Relaxed point defects in Cd5SeS4 (R3m)

Each is one defect in a periodic cell, named by the atoms that it adds and removes. Nearby atoms may have rearranged, and its site needn't be the most stable one. Unless it was free, the lattice is the bulk crystal's, which may come from another functional.

Li in place of one Cd atom (Cd34LiS28Se7, charge +1), relaxed in r2SCAN+rVV10:
70
Lattice="-8.3411 -7.2236 0 2.0853 -10.8354 0 0 -2.4079 17.0432" pbc="T T T"
Cd -4.299 -14.662 0.039
Cd -4.14 -7.081 0.034
Cd -5.705 -11.005 0.123
Cd -0.004 -6.787 0.261
Li -7.997 -7.123 0.392
S -4.187 -14.441 2.54
S -2.074 -10.861 2.475
S -6.262 -10.81 2.519
S -4.148 -7.208 2.54
S -2.079 -3.598 2.465
S -6.25 -18.062 2.635
S 0.02 -7.258 2.647
Cd -4.158 -4.791 3.346
Cd -4.159 -12.036 3.368
Cd 0.015 -12.04 3.376
Cd -2.119 -8.484 3.358
Cd -6.246 -8.381 3.397
Cd -0.023 -4.792 3.373
Cd -6.196 -15.705 3.461
S -4.184 -12.031 5.879
S -0.017 -12.045 5.904
S -2.074 -8.458 5.88
S -6.22 -8.433 5.921
S -4.172 -4.813 5.871
S -0.008 -4.787 5.885
S -6.256 -15.637 5.973
Cd -2.088 -6.043 6.646
Cd -4.157 -16.858 6.721
Cd -6.271 -13.215 6.714
Cd -2.107 -13.246 6.685
Cd -4.148 -9.642 6.743
Cd 0.001 -9.649 6.74
Cd 0.008 -2.376 6.699
S -6.267 -13.226 9.246
S -2.119 -13.221 9.213
S -2.089 -6.056 9.179
S 0.007 -2.401 9.234
S -4.165 -16.858 9.256
S -4.155 -9.652 9.273
S 0.002 -9.627 9.28
Cd -2.109 -3.631 9.872
Cd -4.184 -14.445 10.021
Cd -4.165 -7.234 10.033
Cd -0.005 -7.208 10.042
Cd -6.248 -18.062 10.055
Cd -6.257 -10.829 10.06
Cd -2.069 -10.844 10.089
S -2.191 -3.67 12.403
S -6.263 -18.075 12.607
S -4.194 -14.446 12.567
S -6.264 -10.832 12.607
S -4.165 -7.259 12.573
S -0.009 -7.153 12.606
S -2.049 -10.858 12.65
Cd -6.283 -15.648 13.3
Cd 0.021 -12.16 13.289
Cd -2.064 -8.427 13.343
Cd -0.084 -4.72 13.292
Cd -2.126 -15.692 13.36
Cd -4.183 -12.054 13.365
Cd -6.243 -8.42 13.43
Se 0.414 -12.81 15.922
Se -0.535 -4.121 15.923
Se -2.348 -15.71 15.993
Se -6.288 -15.648 15.991
Se -3.971 -11.916 16.021
Se -6.309 -8.573 16.039
Se -2.028 -8.328 16.011
Cd -1.974 -13.337 16.999
Cd -2.262 -5.887 16.992

Li in place of one Cd atom (Cd79LiS64Se16, charge -1), relaxed in r2SCAN+rVV10:
160
Lattice="-16.6823 0 0 -8.3411 -14.4473 0 -8.3411 4.8158 17.0432" pbc="T T T"
Cd -8.343 -14.442 0.002
Cd -18.774 -10.831 0.003
Cd -14.597 -10.831 0.003
Cd -10.42 -10.821 0.008
Cd -6.268 -10.822 0.008
Cd -16.686 -7.216 0.004
Cd -12.498 -7.208 0.014
Cd -4.194 -7.207 0.015
Cd -14.592 -3.603 0.006
Cd -2.098 -3.603 0.007
Cd -12.513 -0.004 0.008
Cd -8.344 -0.011 0.014
Cd -4.173 -0.001 0.008
Cd -8.344 -7.198 0.092
Cd -10.419 -3.612 0.093
Cd -6.27 -3.606 0.093
S -22.937 -10.82 2.534
S -18.768 -10.829 2.531
S -14.601 -10.83 2.531
S -10.43 -10.818 2.534
S -20.863 -7.215 2.537
S -16.686 -7.221 2.531
S -12.511 -7.216 2.536
S -18.778 -3.613 2.533
S -14.593 -3.614 2.533
S -16.683 0.005 2.53
S -12.501 0 2.534
S -8.342 -0.001 2.536
S -4.181 0.004 2.534
S -8.345 -7.121 2.578
S -10.348 -3.658 2.577
S -6.338 -3.65 2.578
Cd -25.026 -12.026 3.34
Cd -20.858 -12.038 3.343
Cd -16.686 -12.049 3.342
Cd -12.51 -12.035 3.343
Cd -23 -8.384 3.327
Cd -18.786 -8.416 3.342
Cd -14.59 -8.417 3.342
Cd -10.375 -8.382 3.327
Cd -20.917 -4.781 3.327
Cd -16.687 -4.808 3.343
Cd -12.456 -4.782 3.326
Li -8.339 -4.809 3.345
Cd -10.42 -1.271 3.326
Cd -6.262 -1.264 3.329
Cd -18.776 -1.203 3.341
Cd -14.591 -1.203 3.34
S -8.342 -4.812 5.764
S -25.025 -12.034 5.881
S -20.852 -12.036 5.882
S -16.684 -12.033 5.883
S -12.515 -12.034 5.883
S -22.938 -8.42 5.877
S -18.769 -8.424 5.882
S -14.601 -8.424 5.883
S -10.432 -8.419 5.877
S -20.857 -4.817 5.877
S -16.684 -4.814 5.883
S -12.51 -4.818 5.877
S -18.771 -1.201 5.881
S -14.595 -1.202 5.881
S -10.42 -1.201 5.877
S -6.263 -1.199 5.879
Cd -23 -5.983 6.649
Cd -10.367 -5.982 6.648
Cd -25.027 -9.614 6.684
Cd -20.866 -9.622 6.689
Cd -16.686 -9.628 6.694
Cd -12.505 -9.621 6.69
Cd -18.781 -6.011 6.69
Cd -14.588 -6.011 6.69
Cd -8.342 -2.475 6.653
Cd -20.868 -2.413 6.685
Cd -16.684 -2.405 6.694
Cd -12.499 -2.414 6.683
Cd -18.771 1.207 6.695
Cd -14.599 1.206 6.694
Cd -10.427 1.193 6.689
Cd -6.26 1.196 6.691
S -25.025 -9.628 9.229
S -20.854 -9.629 9.231
S -16.683 -9.628 9.235
S -12.513 -9.629 9.232
S -22.939 -6.017 9.207
S -18.768 -6.016 9.232
S -14.598 -6.016 9.233
S -10.426 -6.016 9.207
S -20.854 -2.406 9.229
S -16.683 -2.404 9.234
S -12.511 -2.406 9.228
S -8.341 -2.405 9.21
S -18.768 1.207 9.234
S -14.598 1.207 9.234
S -10.428 1.207 9.232
S -6.256 1.208 9.233
Cd -18.771 -10.834 10.047
Cd -14.597 -10.833 10.049
Cd -25.024 -7.211 10.031
Cd -20.863 -7.216 10.036
Cd -16.684 -7.218 10.049
Cd -12.503 -7.215 10.036
Cd -22.947 -3.616 10.032
Cd -10.419 -3.615 10.032
Cd -8.343 -0.008 10.038
Cd -27.108 -10.831 10.051
Cd -22.942 -10.831 10.05
Cd -18.772 -3.608 10.051
Cd -14.595 -3.607 10.052
Cd -20.855 -0.001 10.051
Cd -16.684 0.003 10.057
Cd -12.512 -0.001 10.051
S -27.108 -10.832 12.587
S -22.941 -10.832 12.587
S -18.771 -10.832 12.586
S -14.595 -10.832 12.587
S -25.024 -7.219 12.574
S -20.855 -7.218 12.578
S -16.683 -7.214 12.587
S -12.511 -7.218 12.578
S -22.939 -3.608 12.575
S -18.768 -3.605 12.587
S -14.597 -3.603 12.588
S -10.427 -3.608 12.575
S -20.852 0.004 12.587
S -16.683 0.005 12.589
S -12.514 0.004 12.587
S -8.342 0.003 12.579
Cd -27.109 -8.422 13.405
Cd -22.941 -8.423 13.405
Cd -18.77 -8.422 13.404
Cd -14.597 -8.422 13.405
Cd -25.025 -4.812 13.399
Cd -20.855 -4.811 13.405
Cd -16.683 -4.806 13.42
Cd -12.512 -4.811 13.406
Cd -22.94 -1.202 13.405
Cd -18.767 -1.198 13.429
Cd -14.6 -1.197 13.43
Cd -10.428 -1.202 13.406
Cd -20.851 2.41 13.419
Cd -16.684 2.41 13.429
Cd -12.517 2.41 13.418
Cd -8.343 2.411 13.404
Se -31.277 -8.418 16.043
Se -27.108 -8.424 16.043
Se -22.942 -8.424 16.042
Se -18.771 -8.417 16.043
Se -29.198 -4.803 16.044
Se -25.025 -4.81 16.038
Se -20.853 -4.805 16.043
Se -27.116 -1.199 16.043
Se -22.937 -1.2 16.043
Se -25.026 2.411 16.043
Se -16.684 -4.779 16.054
Se -18.757 -1.187 16.056
Se -14.614 -1.183 16.057
Se -20.834 2.402 16.053
Se -16.686 2.399 16.056
Se -12.534 2.405 16.052
